Relaxed structures from a DFT study of interstitial C near the interface of SiO2 on the polar faces of 4H-SiC

They can include metastable forms and reference structures, such as a clean host or a free molecule. Learned potentials proposed many of the starting structures, and made any amorphous part.

A periodic cell (C183H16O126Si240, charge -1, net moment 1 μB), relaxed in HSE06:
565
Lattice="10.6704 11.089 0 -11.524 11.089 0 -0.8096 0.6209 25.9901" pbc="T T T"
C 4.033 4.612 0.547
C 3.644 15.691 0.493
C 3.159 7.621 0.648
C 8.33 8.976 0.597
C 2.738 18.694 0.626
C 0.962 5.309 0.749
C 6.123 6.822 0.745
C -4.941 6.852 0.714
C -2.829 9.033 0.719
C 7.569 12.131 0.704
C -6.596 12.71 0.679
C 4.522 12.709 0.677
C 0.503 16.376 0.734
C -2.317 17.054 0.723
C 1.887 2.379 0.804
C -1.083 3.086 0.849
C -1.916 6.087 0.84
C 0.18 8.293 0.826
C -5.797 9.802 0.806
C 5.327 9.794 0.755
C -8.782 10.548 0.793
C 2.321 10.56 0.768
C -0.678 11.209 0.791
C 10.449 11.232 0.819
C -3.58 12.108 0.804
C 1.461 13.463 0.777
C -4.503 14.959 0.834
C 6.616 14.973 0.797
C -0.239 19.36 0.817
C -1.524 14.105 0.877
Si 2.305 16.914 1.136
Si 2.743 5.85 1.197
Si 7.091 10.278 1.18
Si 3.209 13.967 1.242
Si -3.633 18.355 1.234
Si -6.229 8.069 1.34
Si 4.881 8.071 1.341
Si -4.074 10.312 1.311
Si -7.905 13.975 1.271
Si -5.807 16.197 1.33
Si 5.31 16.203 1.299
Si -1.541 20.585 1.347
Si 0.61 3.586 1.419
Si -2.36 4.334 1.42
Si -3.251 7.326 1.37
Si 1.895 8.82 1.357
Si -1.118 9.503 1.387
Si -7.069 11.029 1.385
Si 4.056 11.021 1.36
Si -10.059 11.749 1.423
Si 1.034 11.747 1.396
Si -4.941 13.249 1.399
Si 6.194 13.246 1.353
Si 0.173 14.654 1.406
Si -2.791 15.393 1.441
Si -0.68 17.652 1.439
Si 1.463 19.889 1.354
Si -0.228 6.591 1.465
Si 9.217 12.463 1.515
Si -1.9 12.43 1.553
C 2.748 5.839 3.146
C 7.053 10.295 3.144
C 2.315 16.913 3.109
C -6.226 8.059 3.225
C 4.876 8.068 3.224
C 1.906 8.803 3.246
C -4.07 10.298 3.222
C 4.044 11.021 3.24
C 6.179 13.23 3.24
C -7.904 13.977 3.195
C 3.197 13.975 3.169
C -5.805 16.185 3.226
C 5.298 16.19 3.201
C -3.638 18.386 3.177
C 1.477 19.88 3.241
C -1.523 20.603 3.249
C 0.623 3.61 3.293
C -2.364 4.363 3.288
C -0.221 6.572 3.314
C -3.228 7.318 3.252
C -1.1 9.517 3.272
C -7.064 11.025 3.264
C 1.044 11.75 3.275
C -10.048 11.752 3.296
C 9.176 12.479 3.35
C -4.939 13.228 3.278
C 0.193 14.686 3.284
C -2.796 15.427 3.302
C -0.666 17.652 3.294
C -1.926 12.459 3.38
Si 2.343 4.122 3.842
Si 4.448 6.338 3.832
Si 6.61 8.556 3.794
Si 5.763 11.497 3.838
Si 4.887 14.462 3.841
Si 1.914 15.203 3.822
Si 4.01 17.416 3.817
Si 1.059 18.145 3.84
Si 0.212 1.891 3.935
Si -0.652 4.843 3.909
Si -3.666 5.592 3.865
Si 1.498 7.071 3.865
Si -1.519 7.802 3.9
Si -4.515 8.561 3.851
Si -7.497 9.294 3.873
Si 3.612 9.3 3.869
Si 0.618 10.02 3.889
Si -2.376 10.736 3.924
Si 8.729 10.74 3.882
Si -5.359 11.506 3.885
Si -8.338 12.259 3.881
Si 2.766 12.256 3.856
Si -0.216 12.975 3.939
Si -3.232 13.709 3.918
Si 7.875 13.719 3.898
Si -6.218 14.468 3.872
Si -1.084 15.925 3.902
Si -4.087 16.683 3.852
Si -1.955 18.887 3.871
Si 0.186 21.103 3.88
C 4.452 6.34 5.736
C -4.513 8.558 5.748
C 6.596 8.558 5.713
C 5.75 11.495 5.74
C 4.888 14.461 5.742
C 1.918 15.206 5.736
C -4.083 16.683 5.748
C 4.021 17.423 5.726
C 1.063 18.151 5.742
C 0.201 1.894 5.807
C 2.345 4.122 5.75
C -0.655 4.847 5.785
C -3.66 5.593 5.755
C 1.494 7.071 5.759
C -1.515 7.803 5.781
C -7.493 9.296 5.767
C 3.608 9.299 5.763
C 0.62 10.024 5.784
C -2.376 10.743 5.8
C 8.724 10.749 5.77
C -5.357 11.497 5.774
C -8.338 12.256 5.779
C 2.761 12.254 5.76
C -0.225 12.978 5.81
C -3.23 13.712 5.794
C 7.87 13.719 5.777
C -6.212 14.464 5.767
C -1.082 15.931 5.779
C -1.944 18.891 5.762
C 0.193 21.11 5.777
Si 0.641 3.625 6.387
Si -2.372 4.358 6.376
Si 2.765 5.842 6.389
Si -0.216 6.576 6.377
Si -3.236 7.323 6.368
Si -6.218 8.057 6.372
Si 4.892 8.064 6.361
Si 1.91 8.795 6.393
Si -1.086 9.525 6.409
Si -4.085 10.268 6.407
Si 7.019 10.268 6.381
Si -7.062 11.017 6.399
Si 4.044 11.02 6.383
Si -10.043 11.749 6.405
Si 1.059 11.751 6.407
Si -1.945 12.476 6.395
Si 9.151 12.477 6.382
Si -4.941 13.219 6.391
Si 6.16 13.217 6.37
Si -7.911 13.977 6.399
Si 3.188 13.974 6.383
Si 0.215 14.712 6.383
Si -2.799 15.447 6.375
Si -5.794 16.199 6.363
Si 5.298 16.193 6.358
Si 2.332 16.925 6.378
Si -0.647 17.663 6.363
Si -3.66 18.414 6.354
Si 1.477 19.877 6.385
Si -1.517 20.613 6.39
C -3.235 7.33 8.242
C -5.797 16.2 8.247
C 5.297 16.197 8.242
C -0.64 17.67 8.242
C -3.662 18.421 8.233
C 0.646 3.627 8.263
C -2.367 4.356 8.253
C 2.761 5.841 8.285
C -0.211 6.581 8.252
C -6.212 8.059 8.267
C 4.891 8.064 8.261
C -9.191 8.792 8.277
C 1.91 8.796 8.283
C -1.084 9.532 8.291
C -4.083 10.275 8.296
C 7.015 10.276 8.278
C -7.062 11.016 8.293
C 4.038 11.019 8.283
C -10.045 11.756 8.295
C 1.055 11.756 8.296
C -1.946 12.476 8.266
C 9.15 12.477 8.255
C -4.943 13.211 8.271
C 6.154 13.211 8.255
C -7.91 13.972 8.294
C 3.188 13.971 8.283
C 0.219 14.715 8.26
C -2.793 15.445 8.254
C 2.331 16.927 8.278
C -1.513 20.622 8.277
Si -1.057 3.102 8.846
Si -1.933 6.114 8.826
Si -1.483 14.193 8.849
Si -4.532 14.945 8.837
Si 6.564 14.943 8.831
Si -2.362 17.204 8.82
Si 1.055 5.346 8.912
Si -4.934 6.827 8.887
Si -7.91 7.562 8.913
Si 3.194 7.566 8.914
Si 0.202 8.299 8.905
Si -2.8 9.043 8.907
Si -5.789 9.779 8.923
Si 5.312 9.782 8.915
Si -8.766 10.518 8.913
Si 2.337 10.521 8.914
Si -11.762 11.262 8.902
Si -0.662 11.264 8.911
Si -3.649 12.003 8.921
Si 7.447 12.003 8.908
Si -6.642 12.737 8.944
Si 4.457 12.738 8.936
Si -9.614 13.488 8.924
Si 1.485 13.488 8.923
Si -7.488 15.697 8.918
Si 3.606 15.694 8.913
Si 0.625 16.434 8.906
Si -5.357 17.92 8.885
Si -0.23 19.388 8.895
Si -3.227 20.133 8.896
C -1.044 3.092 10.705
C -1.933 6.121 10.673
C -1.471 14.181 10.708
C -4.541 14.937 10.686
C 6.556 14.935 10.681
C -2.361 17.21 10.668
C 1.053 5.344 10.819
C -4.931 6.829 10.782
C -7.904 7.566 10.817
C 3.197 7.568 10.819
C 0.197 8.295 10.793
C -2.801 9.044 10.8
C -5.787 9.782 10.824
C 5.311 9.784 10.821
C -8.769 10.523 10.799
C 2.331 10.524 10.803
C -11.766 11.273 10.793
C -0.667 11.273 10.8
C -3.645 12.01 10.828
C 7.451 12.011 10.819
C -9.615 13.5 10.827
C 1.482 13.498 10.827
C -7.484 15.7 10.822
C 3.611 15.697 10.819
C 0.624 16.431 10.815
C -5.356 17.92 10.782
C -0.233 19.384 10.786
C -3.227 20.134 10.791
C -6.644 12.739 10.869
C 4.453 12.739 10.865
Si -2.365 4.353 11.086
Si -2.791 15.444 11.087
Si -1.511 1.425 11.446
Si -5.326 5.091 11.382
Si -0.256 6.561 11.396
Si -3.215 7.298 11.386
Si -9.201 8.799 11.412
Si 1.901 8.799 11.417
Si -1.083 9.542 11.394
Si -4.077 10.279 11.44
Si 7.022 10.28 11.433
Si -10.052 11.764 11.397
Si 1.047 11.764 11.404
Si -4.918 13.254 11.45
Si 6.179 13.253 11.445
Si -5.751 16.184 11.385
Si 2.337 16.932 11.447
Si -0.685 17.651 11.392
Si -3.64 18.389 11.383
Si -1.51 20.631 11.389
Si 0.604 3.623 11.45
Si 2.766 5.845 11.451
Si -6.196 8.059 11.459
Si 4.904 8.061 11.46
Si -7.074 10.997 11.474
Si 4.024 10.998 11.478
Si -1.937 12.514 11.452
Si -7.922 13.994 11.494
Si 3.174 13.99 11.497
Si 0.177 14.711 11.452
C -2.359 4.339 12.809
C -2.784 15.429 12.81
C -10.046 11.771 13.25
C -5.28 5.082 13.26
C -0.285 6.532 13.297
C -3.197 7.268 13.28
C -9.219 8.799 13.285
C 1.881 8.797 13.292
C -1.082 9.557 13.261
C -4.079 10.281 13.328
C 7.023 10.281 13.319
C 1.049 11.767 13.259
C -5.704 16.174 13.264
C 2.356 16.949 13.35
C -0.712 17.622 13.292
C -3.621 18.36 13.278
C -1.505 20.648 13.259
C -1.514 1.453 13.42
C 0.564 3.631 13.399
C 2.785 5.862 13.354
C -6.179 8.057 13.397
C 4.921 8.057 13.402
C -7.075 10.982 13.393
C 4.022 10.981 13.402
C -1.943 12.541 13.426
C -4.903 13.269 13.38
C 6.194 13.268 13.376
C 0.136 14.716 13.403
C -7.94 14.019 13.451
C 3.154 14.012 13.46
Si -0.905 4.793 13.837
Si -3.46 5.435 13.785
Si -1.503 7.814 13.843
Si -1.33 15.883 13.838
Si -3.884 16.528 13.785
Si -1.927 18.906 13.842
Si -2.741 2.881 13.866
Si -6.544 6.3 13.91
Si 4.555 6.3 13.917
Si 1.422 7.073 13.893
Si 0.617 10.046 13.875
Si -10.477 10.053 13.875
Si -2.369 10.775 13.927
Si 8.731 10.776 13.921
Si -8.358 12.244 13.935
Si -3.168 13.972 13.868
Si 0.994 18.163 13.886
Si 0.225 1.879 13.973
Si 2.244 4.201 14.038
Si -4.435 8.526 13.956
Si 6.666 8.529 13.954
Si -7.542 9.218 14.023
Si 3.558 9.216 14.034
Si -5.356 11.522 13.965
Si 5.747 11.519 13.96
Si 2.733 12.237 13.957
Si -0.204 12.964 13.983
Si -6.175 14.508 13.955
Si 4.921 14.506 13.954
Si 1.816 15.289 14.037
C -2.378 4.405 15.125
C -2.803 15.498 15.126
H 1.266 7.145 15.341
H 0.835 18.237 15.333
O -6.309 6.171 15.538
O 4.785 6.162 15.545
O -1.562 7.943 15.473
O -10.417 10.237 15.517
O 0.663 10.213 15.518
O -1.984 19.038 15.473
O 0.436 1.677 15.63
O -4.109 8.561 15.586
O 6.993 8.566 15.584
O -7.771 8.946 15.639
O -2.364 10.51 15.557
O 8.737 10.515 15.55
O -5.47 11.544 15.581
O 5.66 11.527 15.575
O -8.556 12.14 15.56
O 2.516 12.115 15.585
O -0.009 12.749 15.642
O -6.012 14.724 15.585
O 5.086 14.73 15.582
O 1.549 15.59 15.649
O 1.979 4.496 15.654
O 3.335 8.936 15.652
Si -2.615 9.001 16.123
Si -3.037 20.097 16.123
H -2.396 4.444 16.21
Si 1.089 11.633 16.205
Si -9.978 11.663 16.188
H -2.82 15.539 16.211
Si -6.35 16.004 16.514
Si 4.748 16.013 16.507
H -0.699 1.814 17.058
Si 2.39 5.138 17.095
O 2.453 6.753 17.095
Si 3.088 8.25 17.118
Si -8.034 8.264 17.101
Si -5.329 11.86 17.146
Si 5.792 11.858 17.137
H -1.146 12.879 17.081
Si 1.958 16.241 17.086
O 2.004 17.857 17.082
O -4.095 12.879 17.33
O 7.034 12.865 17.326
O -7.658 15.648 17.392
O 3.437 15.672 17.384
O -4.846 5.295 17.645
O -2.358 8.944 17.69
O -6.661 12.582 17.736
O 4.456 12.609 17.676
O -5.276 16.38 17.652
O -2.784 20.053 17.689
O -6.583 8.205 17.794
O 4.544 8.199 17.808
O 1.192 11.491 17.803
O -9.81 11.56 17.778
O -1.063 1.6 17.925
O -5.063 10.429 17.869
O 6.032 10.437 17.884
O -1.527 12.667 17.942
O -9.03 9.131 18.034
O 2.079 9.104 18.054
O 1.496 4.6 18.331
O 1.067 15.701 18.321
Si -2.937 13.277 18.384
Si 8.189 13.261 18.385
O -2.412 3.798 18.508
O -2.841 14.899 18.492
Si -5.545 9.088 18.644
O -2.172 6.492 18.733
Si 5.565 9.097 18.671
O -2.604 17.599 18.714
Si -2.73 8 18.943
Si 1.45 10.321 18.92
Si -9.615 10.377 18.89
O -4.34 8.091 19.04
Si -3.119 19.118 18.962
O 6.796 8.144 19.103
Si -7 13.328 19.14
Si 4.097 13.327 19.086
Si -5.257 5.06 19.237
O 2.529 13.688 19.214
Si -5.67 16.144 19.248
O -8.559 13.715 19.296
O -6.071 14.595 19.417
O 5.003 14.603 19.4
Si -2.44 5.08 19.497
Si -2.854 16.188 19.479
O -0.406 21.245 19.513
O 0.039 10.01 19.632
Si 1.444 14.798 19.632
Si 1.852 3.726 19.667
H -6.301 5.969 19.697
H -6.719 17.047 19.712
O -3.357 12.589 19.787
O 7.785 12.559 19.78
O -6.257 9.567 19.996
O 4.815 9.567 20.005
O -3.92 5.243 20.129
O -8.601 10.68 20.137
O 2.465 10.688 20.138
O -4.328 16.336 20.128
O 0.492 3.026 20.198
O 4.519 12.253 20.195
O 0.081 14.111 20.17
O -2.082 8.619 20.271
O -6.577 12.265 20.269
O -2.379 19.707 20.257
Si 4.011 10.801 20.647
O -1.756 15.953 20.626
O -1.367 4.84 20.669
Si -7.058 10.785 20.666
Si -1.024 9.708 20.811
Si -1.358 20.855 20.759
O 2.397 4.671 20.893
O 2.032 15.703 20.865
Si -0.554 3.595 21.315
O -1.855 11.006 21.301
O 9.262 10.985 21.31
Si 8.233 12.243 21.298
Si -2.856 12.285 21.286
Si -0.948 14.716 21.283
O -1.984 13.576 21.747
O 0.786 17.809 21.713
O -1.579 2.451 21.783
O 1.024 6.709 21.771
O -0.338 20.266 21.877
O -0.25 9.037 22.066
Si 1.612 5.255 22.195
O -6.595 10.712 22.216
O 4.404 10.779 22.201
O -4.183 12.046 22.208
O 6.869 12.025 22.155
Si 1.265 16.324 22.163
O 0.37 4.23 22.497
O -0.012 15.345 22.457
Si -0.067 18.856 22.605
Si 0.176 7.658 22.77
O -1.503 18.129 22.82
Si 5.651 11.396 23.062
Si -5.483 11.547 23.069
O -1.152 6.833 23.231
O 2.46 5.492 23.548
O 2.15 16.482 23.51
C -2.42 18.429 23.778
O -6.303 12.674 23.856
O -2.624 19.735 23.948
O 6.228 10.233 23.971
O 0.766 19.005 23.99
O 1.11 7.924 24.063
O 4.91 12.437 24.059
O -2.318 4.545 24.165
O 3.844 14.726 24.238
O -7.502 14.76 24.241
O -6.003 5.991 24.319
O -7.144 8.193 24.284
O 3.891 8.157 24.295
O -4.417 8.262 24.309
O 2.321 10.108 24.342
O -4.943 10.656 24.289
O -1.129 2.261 24.45
O -8.724 10.115 24.368
O -2.398 10.441 24.372
O 8.484 10.9 24.395
O -11.122 11.256 24.39
O -0.015 11.382 24.353
O -8.906 12.645 24.403
O 2.263 12.667 24.38
O -1.842 13.217 24.368
O -3.045 15.688 24.419
O -6.537 17.024 24.359
O -4.855 19.074 24.44
Si -1.52 5.933 24.512
Si 3.602 5.14 24.648
Si 7.56 9.48 24.623
Si 3.313 16.19 24.602
Si -5.771 7.513 24.837
Si -8.644 8.559 24.772
Si 2.411 8.56 24.787
Si 3.733 13.232 24.793
Si -7.463 13.276 24.782
Si 5.251 7.449 24.874
Si -3.785 9.698 24.854
Si -9.621 11.308 24.942
Si 1.494 11.35 24.914
Si -1.493 11.714 24.915
Si 9.648 11.801 24.945
Si -2.444 17.13 25.034
Si -2.258 3.209 25.107
Si -2.826 14.251 25.159
O -0.117 5.688 25.328
O 7.092 13.283 25.344
O -2.529 6.838 25.405
O -4.117 13.198 25.425
O -0.8 16.842 25.363
H 0.991 3.003 25.7
H -4.817 4.495 25.694
H -0.649 8.863 25.723
H -6.628 10.445 25.704
H 4.47 10.4 25.651
H 0.563 14.097 25.673
H -5.284 15.578 25.73
H -1.076 19.936 25.712
